Relaxed surfaces of Sn4Cu3Pd12 (P63/m)

Miller indices refer to the conventional cell with roughly a = 12.2 Å, c = 4.5 Å. A slab's termination, or an adsorbate's site, needn't be the most stable one. Unless it was free, the lattice is the bulk crystal's, which may come from another functional.

A (0001) slab (12 Cu, 48 Pd and 16 Sn atoms), relaxed in RPBE:
76
Lattice="12.4961 0 0 -6.248 10.8219 0 0 0 21.1512" pbc="T T F"
Sn 3.281 0.463 7.088
Pd 0.59 1.584 7.114
Sn 10.454 2.61 7.088
Pd 0.166 4.466 7.12
Sn 5.009 7.749 7.088
Pd -2.463 8.445 7.12
Pd 2.297 8.733 7.12
Pd -5.171 9.519 7.114
Pd 4.581 10.541 7.114
Pd 8.18 0.83 7.208
Pd 5.591 2.023 7.156
Pd 2.877 3.323 7.208
Pd 7.948 3.83 7.156
Pd 5.205 4.968 7.156
Pd 7.688 6.669 7.208
Sn 0 7.215 7.199
Cu -2.401 5.54 7.283
Cu 2.651 5.972 7.283
Cu -0.25 10.132 7.283
Pd 1.645 0.265 9.412
Cu 6.515 0.744 9.425
Pd 11.444 1.292 9.412
Pd 3.949 2.031 9.427
Pd 8.762 2.404 9.427
Sn 1.222 3.092 9.411
Sn 6.248 3.607 9.399
Cu 3.635 4.808 9.425
Cu 8.594 5.27 9.425
Pd 6.033 6.386 9.427
Sn -4.181 8.217 9.411
Pd 5.655 9.265 9.412
Sn 2.959 10.334 9.411
Pd -1.447 4.167 9.455
Pd 1.076 5.867 9.452
Pd -1.706 6.956 9.452
Pd 3.363 7.485 9.455
Pd 0.629 8.821 9.452
Pd -1.916 9.992 9.455
Sn 3.289 0.488 11.74
Pd 8.164 0.83 11.696
Pd 0.593 1.557 11.739
Pd 5.619 2.001 11.699
Sn 10.429 2.605 11.74
Pd 2.885 3.337 11.696
Pd 7.954 3.866 11.699
Pd 0.215 4.435 11.724
Pd 5.172 4.955 11.699
Cu -2.346 5.552 11.726
Cu 2.613 6.014 11.726
Pd 7.695 6.655 11.696
Sn 5.026 7.73 11.74
Pd -2.514 8.418 11.724
Pd 2.299 8.79 11.724
Pd -5.196 9.53 11.739
Cu -0.267 10.078 11.726
Pd 4.603 10.557 11.739
Sn 0 7.215 11.753
Cu 6.498 0.69 13.868
Pd -1.44 4.153 13.943
Cu 3.597 4.849 13.868
Cu 8.649 5.282 13.868
Pd 3.371 7.499 13.943
Pd -1.932 9.992 13.943
Pd 1.667 0.281 14.037
Pd 11.419 1.303 14.037
Pd 3.951 2.089 14.031
Pd 8.711 2.377 14.031
Sn 6.248 3.607 13.953
Pd 1.043 5.853 13.996
Pd 6.082 6.356 14.031
Pd -1.7 6.992 13.996
Pd 0.657 8.799 13.996
Pd 5.658 9.238 14.037
Sn 1.239 3.073 14.063
Sn -4.206 8.212 14.063
Sn 2.967 10.359 14.063

A (0001) slab with H added as an adsorbate (12 Cu, 1 H, 48 Pd and 16 Sn atoms), relaxed in RPBE with the first 38 atoms held:
77
Lattice="12.4961 0 0 -6.248 10.8219 0 0 0 21.1512" pbc="T T F"
Sn 3.281 0.463 5.838
Sn 10.454 2.61 5.838
Sn 5.009 7.749 5.838
Pd 0.59 1.584 5.864
Pd 5.591 2.023 5.906
Pd 7.948 3.83 5.906
Pd 0.166 4.466 5.87
Pd 5.205 4.968 5.906
Sn 0 7.215 5.949
Pd -2.463 8.445 5.87
Pd 2.297 8.733 5.87
Pd -5.171 9.519 5.864
Pd 4.581 10.541 5.864
Pd 8.18 0.83 5.958
Pd 2.877 3.323 5.958
Cu -2.401 5.54 6.033
Cu 2.651 5.972 6.033
Pd 7.688 6.669 5.958
Cu -0.25 10.132 6.033
Sn 6.248 3.607 8.149
Pd 1.645 0.265 8.162
Cu 6.515 0.744 8.175
Pd 11.444 1.292 8.162
Pd 3.949 2.031 8.177
Pd 8.762 2.404 8.177
Sn 1.222 3.092 8.161
Pd -1.447 4.167 8.205
Cu 3.635 4.808 8.175
Cu 8.594 5.27 8.175
Pd 1.076 5.867 8.202
Pd 6.033 6.386 8.177
Pd -1.706 6.956 8.202
Pd 3.363 7.485 8.205
Sn -4.181 8.217 8.161
Pd 0.629 8.821 8.202
Pd 5.655 9.265 8.162
Pd -1.916 9.992 8.205
Sn 2.959 10.334 8.161
Pd 8.164 0.838 10.45
Pd 5.623 2.012 10.447
Pd 2.887 3.346 10.449
Pd 7.949 3.872 10.445
Pd 7.695 6.658 10.44
Sn 3.298 0.498 10.491
Pd 0.601 1.552 10.485
Sn 10.427 2.618 10.492
Pd 0.209 4.429 10.473
Pd 5.169 4.964 10.451
Cu -2.345 5.559 10.479
Cu 2.619 6.023 10.468
Sn -0.007 7.219 10.493
Sn 5.026 7.737 10.491
Pd -2.515 8.424 10.47
Pd 2.304 8.802 10.477
Pd -5.191 9.534 10.485
Cu -0.257 10.074 10.485
Pd 4.602 10.568 10.493
Cu 6.503 0.706 12.615
Cu 3.608 4.878 12.617
Cu 8.65 5.291 12.616
Sn 6.255 3.63 12.707
Pd -1.429 4.179 12.698
Pd 1.046 5.867 12.735
Pd -1.71 7.012 12.748
Pd -1.911 9.998 12.688
Pd 1.684 0.283 12.788
Pd 11.441 1.333 12.787
Pd 3.964 2.1 12.784
Pd 8.726 2.409 12.783
Sn 1.249 3.075 12.807
Pd 6.078 6.384 12.775
Pd 3.38 7.552 12.768
Sn -4.204 8.224 12.805
Pd 0.683 8.813 12.803
Pd 5.66 9.265 12.779
Sn 2.981 10.417 12.816
H 1.691 7.379 13.482

A (0001) slab with H added as an adsorbate (12 Cu, 1 H, 48 Pd and 16 Sn atoms), relaxed in RPBE with the first 38 atoms held:
77
Lattice="12.4961 0 0 -6.248 10.8219 0 0 0 21.1512" pbc="T T F"
Sn 3.281 0.463 5.838
Sn 10.454 2.61 5.838
Sn 5.009 7.749 5.838
Pd 0.59 1.584 5.864
Pd 5.591 2.023 5.906
Pd 7.948 3.83 5.906
Pd 0.166 4.466 5.87
Pd 5.205 4.968 5.906
Sn 0 7.215 5.949
Pd -2.463 8.445 5.87
Pd 2.297 8.733 5.87
Pd -5.171 9.519 5.864
Pd 4.581 10.541 5.864
Pd 8.18 0.83 5.958
Pd 2.877 3.323 5.958
Cu -2.401 5.54 6.033
Cu 2.651 5.972 6.033
Pd 7.688 6.669 5.958
Cu -0.25 10.132 6.033
Sn 6.248 3.607 8.149
Pd 1.645 0.265 8.162
Cu 6.515 0.744 8.175
Pd 11.444 1.292 8.162
Pd 3.949 2.031 8.177
Pd 8.762 2.404 8.177
Sn 1.222 3.092 8.161
Pd -1.447 4.167 8.205
Cu 3.635 4.808 8.175
Cu 8.594 5.27 8.175
Pd 1.076 5.867 8.202
Pd 6.033 6.386 8.177
Pd -1.706 6.956 8.202
Pd 3.363 7.485 8.205
Sn -4.181 8.217 8.161
Pd 0.629 8.821 8.202
Pd 5.655 9.265 8.162
Pd -1.916 9.992 8.205
Sn 2.959 10.334 8.161
Pd 8.159 0.836 10.446
Pd 5.619 2.013 10.446
Pd 2.887 3.334 10.449
Pd 7.944 3.868 10.446
Pd 7.698 6.654 10.438
Sn 3.293 0.486 10.488
Pd 0.589 1.552 10.487
Sn 10.423 2.611 10.493
Pd 0.217 4.44 10.478
Pd 5.163 4.961 10.461
Cu -2.343 5.552 10.474
Cu 2.61 6.014 10.471
Sn 0.004 7.216 10.505
Sn 5.027 7.728 10.484
Pd -2.515 8.419 10.467
Pd 2.31 8.794 10.479
Pd -5.201 9.528 10.485
Cu -0.266 10.079 10.474
Pd 4.596 10.565 10.488
Cu 6.489 0.705 12.615
Cu 8.659 5.275 12.613
Sn 6.236 3.62 12.71
Pd -1.427 4.159 12.696
Cu 3.603 4.856 12.664
Pd -1.689 6.99 12.739
Pd 3.38 7.529 12.746
Pd 0.648 8.823 12.742
Pd -1.931 9.986 12.692
Pd 1.663 0.27 12.784
Pd 11.42 1.31 12.788
Pd 3.952 2.078 12.771
Pd 8.711 2.395 12.78
Sn 1.24 3.058 12.801
Pd 1.06 5.841 12.795
Pd 6.121 6.384 12.776
Sn -4.195 8.219 12.801
Pd 5.643 9.25 12.775
Sn 2.958 10.385 12.818
H 2.666 6.102 13.595

A (0001) slab with H added as an adsorbate (12 Cu, 1 H, 48 Pd and 16 Sn atoms), relaxed in RPBE with the first 38 atoms held:
77
Lattice="12.4961 0 0 -6.248 10.8219 0 0 0 21.1512" pbc="T T F"
Sn 3.281 0.463 5.838
Sn 10.454 2.61 5.838
Sn 5.009 7.749 5.838
Pd 0.59 1.584 5.864
Pd 5.591 2.023 5.906
Pd 7.948 3.83 5.906
Pd 0.166 4.466 5.87
Pd 5.205 4.968 5.906
Sn 0 7.215 5.949
Pd -2.463 8.445 5.87
Pd 2.297 8.733 5.87
Pd -5.171 9.519 5.864
Pd 4.581 10.541 5.864
Pd 8.18 0.83 5.958
Pd 2.877 3.323 5.958
Cu -2.401 5.54 6.033
Cu 2.651 5.972 6.033
Pd 7.688 6.669 5.958
Cu -0.25 10.132 6.033
Sn 6.248 3.607 8.149
Pd 1.645 0.265 8.162
Cu 6.515 0.744 8.175
Pd 11.444 1.292 8.162
Pd 3.949 2.031 8.177
Pd 8.762 2.404 8.177
Sn 1.222 3.092 8.161
Pd -1.447 4.167 8.205
Cu 3.635 4.808 8.175
Cu 8.594 5.27 8.175
Pd 1.076 5.867 8.202
Pd 6.033 6.386 8.177
Pd -1.706 6.956 8.202
Pd 3.363 7.485 8.205
Sn -4.181 8.217 8.161
Pd 0.629 8.821 8.202
Pd 5.655 9.265 8.162
Pd -1.916 9.992 8.205
Sn 2.959 10.334 8.161
Pd 8.16 0.838 10.448
Pd 2.887 3.336 10.445
Pd 7.948 3.855 10.45
Pd 5.177 4.949 10.445
Pd 7.703 6.643 10.445
Sn 3.292 0.485 10.491
Pd 0.587 1.556 10.496
Pd 5.616 1.999 10.45
Sn 10.437 2.606 10.493
Pd 0.209 4.438 10.477
Cu -2.342 5.541 10.481
Cu 2.619 6.015 10.471
Sn -0.002 7.212 10.499
Sn 5.032 7.725 10.485
Pd -2.52 8.418 10.472
Pd 2.296 8.79 10.469
Pd -5.2 9.525 10.487
Cu -0.266 10.075 10.476
Pd 4.606 10.567 10.496
Cu 6.501 0.699 12.619
Cu 3.61 4.853 12.615
Cu 8.656 5.277 12.617
Sn 6.252 3.6 12.708
Pd 1.057 5.864 12.732
Pd -1.683 6.988 12.731
Pd 3.382 7.502 12.685
Pd 0.661 8.8 12.743
Pd -1.927 9.991 12.69
Pd 1.665 0.275 12.779
Pd 3.952 2.085 12.783
Pd 8.746 2.382 12.815
Sn 1.253 3.075 12.805
Pd -1.414 4.145 12.765
Pd 6.084 6.352 12.776
Sn -4.202 8.202 12.807
Pd 5.662 9.242 12.781
Sn 2.97 10.347 12.792
Pd 11.409 1.317 12.862
H 10.395 2.693 13.65

A (0001) slab with S added as an adsorbate (12 Cu, 48 Pd, 1 S and 16 Sn atoms), relaxed in RPBE with the first 38 atoms held:
77
Lattice="12.4961 0 0 -6.248 10.8219 0 0 0 21.1512" pbc="T T F"
Sn 3.281 0.463 5.838
Sn 10.454 2.61 5.838
Sn 5.009 7.749 5.838
Pd 0.59 1.584 5.864
Pd 5.591 2.023 5.906
Pd 7.948 3.83 5.906
Pd 0.166 4.466 5.87
Pd 5.205 4.968 5.906
Sn 0 7.215 5.949
Pd -2.463 8.445 5.87
Pd 2.297 8.733 5.87
Pd -5.171 9.519 5.864
Pd 4.581 10.541 5.864
Pd 8.18 0.83 5.958
Pd 2.877 3.323 5.958
Cu -2.401 5.54 6.033
Cu 2.651 5.972 6.033
Pd 7.688 6.669 5.958
Cu -0.25 10.132 6.033
Sn 6.248 3.607 8.149
Pd 1.645 0.265 8.162
Cu 6.515 0.744 8.175
Pd 11.444 1.292 8.162
Pd 3.949 2.031 8.177
Pd 8.762 2.404 8.177
Sn 1.222 3.092 8.161
Pd -1.447 4.167 8.205
Cu 3.635 4.808 8.175
Cu 8.594 5.27 8.175
Pd 1.076 5.867 8.202
Pd 6.033 6.386 8.177
Pd -1.706 6.956 8.202
Pd 3.363 7.485 8.205
Sn -4.181 8.217 8.161
Pd 0.629 8.821 8.202
Pd 5.655 9.265 8.162
Pd -1.916 9.992 8.205
Sn 2.959 10.334 8.161
Pd 5.619 2.003 10.449
Pd 7.951 3.867 10.448
Pd 5.171 4.955 10.449
Sn 3.295 0.496 10.491
Pd 8.16 0.83 10.451
Pd 0.581 1.565 10.481
Sn 10.418 2.608 10.491
Pd 2.886 3.34 10.451
Pd 0.235 4.446 10.482
Cu -2.343 5.559 10.476
Cu 2.604 6.015 10.475
Pd 7.697 6.654 10.451
Sn 0 7.215 10.454
Sn 5.029 7.721 10.49
Pd -2.516 8.395 10.481
Pd 2.279 8.803 10.481
Pd -5.184 9.537 10.481
Cu -0.264 10.072 10.475
Pd 4.602 10.544 10.481
Cu 6.494 0.703 12.616
Cu 3.607 4.847 12.616
Cu 8.64 5.275 12.615
Sn 6.247 3.609 12.71
Pd -1.451 4.125 12.688
Pd 3.402 7.505 12.686
Pd -1.952 10.016 12.687
Pd 1.661 0.274 12.779
Pd 11.427 1.304 12.778
Pd 3.954 2.081 12.79
Pd 8.715 2.385 12.789
Sn 1.245 3.047 12.818
Pd 1.05 5.835 12.786
Pd 6.073 6.358 12.79
Pd -1.723 6.995 12.786
Sn -4.235 8.221 12.819
Pd 0.669 8.816 12.785
Pd 5.653 9.248 12.779
Sn 2.986 10.379 12.818
S -0.002 7.215 14.339

A (0001) slab with S added as an adsorbate (12 Cu, 48 Pd, 1 S and 16 Sn atoms), relaxed in RPBE with the first 38 atoms held:
77
Lattice="12.4961 0 0 -6.248 10.8219 0 0 0 21.1512" pbc="T T F"
Sn 3.281 0.463 5.838
Sn 10.454 2.61 5.838
Sn 5.009 7.749 5.838
Pd 0.59 1.584 5.864
Pd 5.591 2.023 5.906
Pd 7.948 3.83 5.906
Pd 0.166 4.466 5.87
Pd 5.205 4.968 5.906
Sn 0 7.215 5.949
Pd -2.463 8.445 5.87
Pd 2.297 8.733 5.87
Pd -5.171 9.519 5.864
Pd 4.581 10.541 5.864
Pd 8.18 0.83 5.958
Pd 2.877 3.323 5.958
Cu -2.401 5.54 6.033
Cu 2.651 5.972 6.033
Pd 7.688 6.669 5.958
Cu -0.25 10.132 6.033
Sn 6.248 3.607 8.149
Pd 1.645 0.265 8.162
Cu 6.515 0.744 8.175
Pd 11.444 1.292 8.162
Pd 3.949 2.031 8.177
Pd 8.762 2.404 8.177
Sn 1.222 3.092 8.161
Pd -1.447 4.167 8.205
Cu 3.635 4.808 8.175
Cu 8.594 5.27 8.175
Pd 1.076 5.867 8.202
Pd 6.033 6.386 8.177
Pd -1.706 6.956 8.202
Pd 3.363 7.485 8.205
Sn -4.181 8.217 8.161
Pd 0.629 8.821 8.202
Pd 5.655 9.265 8.162
Pd -1.916 9.992 8.205
Sn 2.959 10.334 8.161
Pd 8.149 0.828 10.434
Pd 5.615 2.011 10.431
Pd 7.953 3.871 10.442
Sn 3.29 0.476 10.484
Pd 0.597 1.543 10.481
Sn 10.426 2.606 10.486
Pd 2.904 3.338 10.48
Pd 0.226 4.422 10.462
Pd 5.163 4.967 10.463
Cu -2.345 5.557 10.475
Cu 2.625 6.001 10.497
Pd 7.675 6.642 10.481
Sn 0.007 7.208 10.496
Sn 5.017 7.735 10.499
Pd -2.515 8.404 10.468
Pd 2.31 8.773 10.486
Pd -5.202 9.521 10.484
Cu -0.278 10.076 10.472
Pd 4.596 10.559 10.484
Cu 6.48 0.688 12.613
Cu 8.662 5.259 12.617
Sn 6.265 3.57 12.67
Pd -1.428 4.154 12.685
Cu 3.569 4.769 12.741
Pd 0.995 5.867 12.735
Pd 0.615 8.821 12.726
Pd -1.951 9.967 12.699
Pd 1.66 0.272 12.781
Pd 11.422 1.302 12.778
Pd 3.97 2.03 12.77
Pd 8.729 2.376 12.783
Sn 1.238 3.061 12.791
Pd 6.123 6.356 12.841
Pd -1.713 6.989 12.751
Pd 3.292 7.573 12.771
Sn -4.198 8.219 12.804
Pd 5.652 9.243 12.786
Sn 2.939 10.383 12.8
S 4.293 6.176 14.336

A (0001) slab with S added as an adsorbate (12 Cu, 48 Pd, 1 S and 16 Sn atoms), relaxed in RPBE with the first 38 atoms held:
77
Lattice="12.4961 0 0 -6.248 10.8219 0 0 0 21.1512" pbc="T T F"
Sn 3.281 0.463 5.838
Sn 10.454 2.61 5.838
Sn 5.009 7.749 5.838
Pd 0.59 1.584 5.864
Pd 5.591 2.023 5.906
Pd 7.948 3.83 5.906
Pd 0.166 4.466 5.87
Pd 5.205 4.968 5.906
Sn 0 7.215 5.949
Pd -2.463 8.445 5.87
Pd 2.297 8.733 5.87
Pd -5.171 9.519 5.864
Pd 4.581 10.541 5.864
Pd 8.18 0.83 5.958
Pd 2.877 3.323 5.958
Cu -2.401 5.54 6.033
Cu 2.651 5.972 6.033
Pd 7.688 6.669 5.958
Cu -0.25 10.132 6.033
Sn 6.248 3.607 8.149
Pd 1.645 0.265 8.162
Cu 6.515 0.744 8.175
Pd 11.444 1.292 8.162
Pd 3.949 2.031 8.177
Pd 8.762 2.404 8.177
Sn 1.222 3.092 8.161
Pd -1.447 4.167 8.205
Cu 3.635 4.808 8.175
Cu 8.594 5.27 8.175
Pd 1.076 5.867 8.202
Pd 6.033 6.386 8.177
Pd -1.706 6.956 8.202
Pd 3.363 7.485 8.205
Sn -4.181 8.217 8.161
Pd 0.629 8.821 8.202
Pd 5.655 9.265 8.162
Pd -1.916 9.992 8.205
Sn 2.959 10.334 8.161
Pd 8.149 0.826 10.439
Pd 5.615 2.009 10.443
Pd 2.88 3.342 10.44
Pd 7.939 3.872 10.442
Pd 5.167 4.965 10.448
Pd 7.687 6.659 10.434
Sn 3.291 0.489 10.487
Pd 0.589 1.548 10.48
Sn 10.417 2.623 10.486
Pd 0.213 4.438 10.482
Cu -2.351 5.564 10.477
Cu 2.603 6.02 10.489
Sn -0.019 7.221 10.487
Sn 5.01 7.734 10.491
Pd -2.525 8.428 10.472
Pd 2.294 8.775 10.515
Pd -5.209 9.525 10.482
Cu -0.264 10.073 10.496
Pd 4.587 10.565 10.484
Cu 6.487 0.739 12.622
Cu 3.624 4.84 12.611
Cu 8.641 5.295 12.613
Sn 6.238 3.631 12.706
Pd -1.453 4.166 12.687
Pd -1.706 7.011 12.744
Pd -1.927 10.013 12.692
Pd 1.67 0.261 12.779
Pd 11.45 1.341 12.78
Pd 3.947 2.082 12.778
Pd 8.715 2.421 12.778
Sn 1.251 3.049 12.806
Pd 1.012 5.801 12.766
Pd 6.088 6.389 12.774
Pd 3.369 7.515 12.822
Sn -4.206 8.22 12.799
Pd 0.668 8.879 12.837
Pd 5.639 9.265 12.782
Sn 2.992 10.462 12.806
S 1.614 7.367 14.357
